Relaxed structures: R-3m RbDyS2(11-20) on Fd-3m Si(100)

2 cells of RbDyS2(11-20) on 7 of Si(100), with [2-201] along [01-3]; the film is strained by +0.9% and −3.9% in the plane and +1.7% along its normal. The learned potential PET-MAD placed the film on the substrate, for up to three pairs of terminations. DFT then relaxed up to 6 Å on each side of the interface, with the rest of the substrate held and the rest of the film rigid, and the same atoms of each slab alone.

The interface (18 Dy, 14 H, 18 Rb, 36 S and 119 Si atoms), relaxed in r2SCAN+rVV10:
205
Lattice="3.8403 7.6806 0 -11.5209 3.8403 0 0 0 56" pbc="T T F"
H -1.918 1.659 7.056
H -9.598 5.5 7.056
H -5.758 5.5 7.056
H -1.918 5.5 7.056
H 1.923 5.5 7.056
H -5.758 9.34 7.056
H -1.918 9.34 7.056
H -9.606 3.691 8.205
H -5.766 3.69 8.205
H -1.926 3.691 8.205
H -9.606 7.531 8.205
H -5.766 7.531 8.205
H -1.926 7.531 8.205
H 1.915 7.531 8.205
Si -5.761 2.223 8.429
Si -1.921 2.223 8.429
Si -9.601 6.063 8.429
Si -5.761 6.063 8.429
Si -1.921 6.063 8.429
Si 1.92 6.063 8.429
Si -5.761 9.904 8.429
Si -3.842 1.895 9.72
Si -0.001 1.895 9.72
Si -7.682 5.736 9.72
Si -3.842 5.736 9.72
Si -0.001 5.736 9.72
Si -7.682 9.576 9.72
Si -3.842 9.576 9.72
Si -7.68 3.818 11.077
Si -3.84 3.818 11.077
Si 0 3.818 11.077
Si -7.68 7.658 11.077
Si -3.84 7.658 11.077
Si 0 7.658 11.077
Si -7.68 11.498 11.077
Si -9.601 3.842 12.433
Si -5.761 3.842 12.433
Si -1.921 3.842 12.433
Si 1.92 3.842 12.433
Si -5.761 7.683 12.433
Si -1.921 7.683 12.433
Si 1.92 7.683 12.433
Si -5.76 1.92 13.788
Si -1.92 1.92 13.788
Si -9.601 5.76 13.788
Si -5.76 5.76 13.788
Si -1.92 5.76 13.788
Si 1.92 5.76 13.788
Si -5.76 9.601 13.788
Si -3.84 1.92 15.145
Si 0 1.92 15.145
Si -7.681 5.76 15.145
Si -3.84 5.76 15.145
Si 0 5.76 15.145
Si -7.681 9.601 15.145
Si -3.84 9.601 15.145
Si 0 0 16.503
Si -7.681 3.84 16.503
Si -3.84 3.84 16.503
Si 0 3.84 16.503
Si -7.681 7.681 16.503
Si -3.84 7.681 16.503
Si 0 7.681 16.503
Si -9.601 3.84 17.861
Si -5.76 3.84 17.861
Si -1.92 3.84 17.861
Si 1.92 3.84 17.861
Si -5.76 7.681 17.861
Si -1.92 7.681 17.861
Si 1.92 7.681 17.861
Si -5.76 1.92 19.219
Si -1.92 1.92 19.219
Si -9.601 5.76 19.219
Si -5.76 5.76 19.219
Si -1.92 5.76 19.219
Si 1.92 5.76 19.219
Si -5.76 9.601 19.219
Si -3.84 1.92 20.576
Si 0 1.92 20.576
Si -7.681 5.76 20.576
Si -3.84 5.76 20.576
Si 0 5.76 20.576
Si -7.681 9.601 20.576
Si -3.84 9.601 20.576
Si 0 0 21.934
Si -7.681 3.84 21.934
Si -3.84 3.84 21.934
Si 0 3.84 21.934
Si -7.681 7.681 21.934
Si -3.84 7.681 21.934
Si 0 7.681 21.934
Si -9.601 3.84 23.292
Si -5.76 3.84 23.292
Si -1.92 3.84 23.292
Si 1.92 3.84 23.292
Si -5.76 7.681 23.292
Si -1.92 7.681 23.292
Si 1.92 7.681 23.292
Si -5.76 1.92 24.65
Si -1.92 1.92 24.65
Si -9.601 5.76 24.65
Si -5.76 5.76 24.65
Si -1.92 5.76 24.65
Si 1.92 5.76 24.65
Si -5.76 9.601 24.65
Si 0.005 1.912 26.029
Si -3.841 1.974 25.996
Si -3.847 5.656 25.991
Si -7.681 5.777 25.999
Si 0.005 5.774 26.033
Si -3.832 9.544 25.982
Si -7.7 9.654 26.055
Si -7.637 3.807 27.278
Si -3.838 7.567 27.274
Si 0.011 7.768 27.346
Si 0.061 3.835 27.398
Si -7.738 7.707 27.372
Si 0.017 0.051 27.502
Si -3.866 3.807 27.485
Si -5.759 7.604 28.6
Si -1.962 7.71 28.659
Si -5.855 3.823 28.802
Si -1.868 3.846 28.767
Si -9.446 3.851 28.769
Si 1.867 7.832 28.837
Si -9.568 7.49 28.898
Si 1.064 5.718 29.23
Si -1.161 5.815 29.841
Si -5.092 9.493 29.834
Si -2.645 9.492 30.032
Si -8.467 5.597 30.095
Si -6.034 5.837 30.103
Si -1.378 2.062 30.159
S -5.994 9.132 31.897
S -1.341 6.297 32.013
Rb 2.322 5.779 32.084
Dy -3.709 7.655 32.08
S -2.259 2.738 32.195
S -8.739 4.824 32.213
Rb -5.324 3.677 32.327
Dy 0.338 1.978 32.375
Rb -7.318 6.901 33.969
Rb 0.18 8.374 34.02
Dy -1.782 4.669 34.148
S -0.287 0.151 34.195
S 0.801 3.771 34.232
S -4.215 5.938 34.205
S -3.045 9.322 34.16
Dy -5.428 10.619 34.162
S -2.299 2.965 36.212
Rb -5.533 3.796 36.203
S -8.748 4.661 36.206
S -1.133 6.461 36.191
Dy -3.614 7.645 36.214
S -6.111 8.86 36.178
Dy 0.242 1.912 36.253
Rb 2.155 5.771 36.25
S -0.363 0.168 38.264
S 0.818 3.636 38.264
Dy -1.691 4.78 38.263
S -4.203 5.929 38.264
Rb -7.453 6.703 38.263
Rb 0.227 8.623 38.263
S -3.022 9.396 38.264
Dy -5.531 10.54 38.263
Dy 0.23 1.899 40.318
S -2.283 3.048 40.319
Rb -5.533 3.822 40.318
S -8.783 4.596 40.319
Rb 2.147 5.743 40.318
S -1.102 6.516 40.319
Dy -3.611 7.66 40.318
S -6.123 8.809 40.319
S -0.363 0.168 42.373
S 0.818 3.636 42.374
Dy -1.691 4.78 42.373
S -4.203 5.929 42.373
Rb -7.453 6.703 42.373
Rb 0.227 8.623 42.373
S -3.022 9.396 42.374
Dy -5.531 10.54 42.373
Dy 0.229 1.901 44.375
S -2.256 3.044 44.447
Rb -5.528 3.819 44.384
S -8.809 4.599 44.447
Rb 2.152 5.739 44.384
S -1.128 6.519 44.447
Dy -3.611 7.661 44.375
S -6.096 8.804 44.447
S 0.863 3.741 46.445
S -4.247 5.823 46.449
S 3.434 7.743 46.449
S -2.977 9.501 46.445
Dy -1.69 4.782 46.629
Rb -7.45 6.702 46.577
Rb 0.23 8.622 46.577
Dy -5.53 10.543 46.629
Dy 0.233 1.9 48.161
Dy -3.607 7.661 48.161
S -2.11 2.937 48.597
S -8.945 4.705 48.6
S -1.264 6.625 48.6
S -5.95 8.697 48.597
Rb -5.534 3.818 48.9
Rb 2.147 5.738 48.9

The strained slab of R-3m RbDyS2(11-20) alone (18 Dy, 18 Rb and 36 S atoms), relaxed in r2SCAN+rVV10:
72
Lattice="3.8403 7.6806 0 -11.5209 3.8403 0 0 0 30.24" pbc="T T F"
Rb 2.11 5.731 6.543
Rb -5.559 3.801 6.55
S -2.141 2.918 6.869
S -8.974 4.684 6.869
S -1.294 6.604 6.868
S -5.981 8.682 6.866
Dy 0.203 1.882 7.307
Dy -3.638 7.642 7.306
Dy -1.719 4.761 8.821
Dy -5.558 10.522 8.821
Rb -7.481 6.687 8.882
Rb 0.202 8.599 8.886
S 0.833 3.708 9.011
S -4.271 5.818 9.01
S 3.411 7.737 9.011
S -3.006 9.466 9.012
S -2.285 3.03 11.004
S -8.833 4.573 11.005
S -1.153 6.492 11.005
S -6.125 8.791 11.004
Dy 0.202 1.88 11.083
Rb -5.558 3.801 11.062
Rb 2.123 5.721 11.064
Dy -3.639 7.641 11.083
S -0.39 0.148 13.069
S 0.791 3.616 13.069
Dy -1.718 4.76 13.069
S -4.23 5.909 13.069
Rb -7.481 6.683 13.069
Rb 0.2 8.603 13.069
S -3.05 9.376 13.069
Dy -5.558 10.52 13.069
Dy 0.202 1.879 15.124
S -2.31 3.028 15.124
Rb -5.561 3.802 15.124
S -8.81 4.576 15.125
Rb 2.12 5.723 15.124
S -1.129 6.496 15.125
Dy -3.638 7.64 15.124
S -6.151 8.789 15.124
S -0.39 0.148 17.179
S 0.791 3.616 17.18
Dy -1.718 4.76 17.179
S -4.23 5.909 17.179
Rb -7.481 6.683 17.179
Rb 0.2 8.603 17.179
S -3.05 9.376 17.18
Dy -5.558 10.52 17.179
Dy 0.202 1.881 19.181
Rb -5.556 3.799 19.19
Rb 2.125 5.719 19.19
Dy -3.638 7.641 19.181
S -2.283 3.024 19.253
S -8.836 4.579 19.252
S -1.155 6.499 19.252
S -6.123 8.784 19.253
S 0.836 3.721 21.25
S -4.274 5.803 21.255
S 3.407 7.723 21.255
S -3.004 9.481 21.25
Dy -1.717 4.762 21.435
Rb -7.478 6.681 21.383
Rb 0.203 8.601 21.383
Dy -5.557 10.523 21.435
Dy 0.205 1.88 22.967
Dy -3.635 7.641 22.967
S -2.137 2.917 23.403
S -8.972 4.685 23.406
S -1.292 6.605 23.406
S -5.978 8.677 23.403
Rb -5.561 3.798 23.706
Rb 2.119 5.718 23.706
